Relaxed crystal structures

TiSi2 (Cmcm), relaxed in LDA:
{"group": "Cmcm", "cell": {"a": 3.485, "b": 13.245, "c": 3.534}, "sites": [["Ti", "4c", 0, 0.1024, 0.25], ["Si", "4c", 0, 0.4401, 0.25], ["Si", "4c", 0, 0.7505, 0.25]]}
